Relaxed structures: CdAt2

Sheets with different numbers of (0001) layers were taken from layered CdAt2, stacked as in the bulk. Each sheet stands free in vacuum, and its atoms and in-plane lattice relaxed.

CdAt2 (R-3m), relaxed in rVV10 (our DFT code):
{"group": "R-3m", "cell": {"a": 4.424, "c": 21.072}, "sites": [["At", "6c", 0, 0, 0.247], ["Cd", "3a", 0, 0, 0]]}

CdAt2 (R-3m), relaxed in r2SCAN+D3(BJ) (our DFT code):
{"group": "R-3m", "cell": {"a": 4.363, "c": 21.36}, "sites": [["At", "6c", 0, 0, 0.2497], ["Cd", "3a", 0, 0, 0]]}

A sheet of CdAt2 (R-3m), 3 layers, relaxed in HSE06+D3 (VASP):
9
Lattice="4.3678 0 0 -2.1839 3.7826 0 0 0 30.6857" pbc="T T F"
At 2.184 1.261 6.274
Cd 0 0 8.058
At 0 2.522 9.839
At 0 0 13.563
Cd 0 2.522 15.343
At 2.184 1.261 17.123
At 0 2.522 20.847
Cd 2.184 1.261 22.628
At 0 0 24.412

A sheet of CdAt2 (R-3m), 3 layers, relaxed in rVV10 (our DFT code):
9
Lattice="4.4178 0 0 -2.2089 3.8259 0 0 0 30.6857" pbc="T T F"
At 2.209 1.275 6.483
Cd 0 0 8.306
At 0 2.551 10.13
At 0 0 13.519
Cd 0 2.551 15.343
At 2.209 1.275 17.167
At 0 2.551 20.556
Cd 2.209 1.275 22.38
At 0 0 24.202

A sheet of CdAt2 (R-3m), 3 layers, relaxed in r2SCAN+D3(BJ) (our DFT code):
9
Lattice="4.3631 0 0 -2.1816 3.7786 0 0 0 30.6857" pbc="T T F"
At 2.182 1.26 6.43
Cd 0 0 8.222
At 0 2.519 10.009
At 0 0 13.557
Cd 0 2.519 15.343
At 2.182 1.26 17.129
At 0 2.519 20.676
Cd 2.182 1.26 22.464
At 0 0 24.256

A sheet of CdAt2 (R-3m), 4 layers, relaxed in rVV10 (our DFT code):
12
Lattice="4.4195 0 0 -2.2098 3.8274 0 0 0 37.7091" pbc="T T F"
At 2.21 1.276 6.487
Cd 0 0 8.309
At 0 2.552 10.132
At 0 0 13.52
Cd 0 2.552 15.343
At 2.21 1.276 17.165
At 0 2.552 20.545
Cd 2.21 1.276 22.367
At 0 0 24.189
At 2.21 1.276 27.577
Cd 0 0 29.4
At 0 2.552 31.222
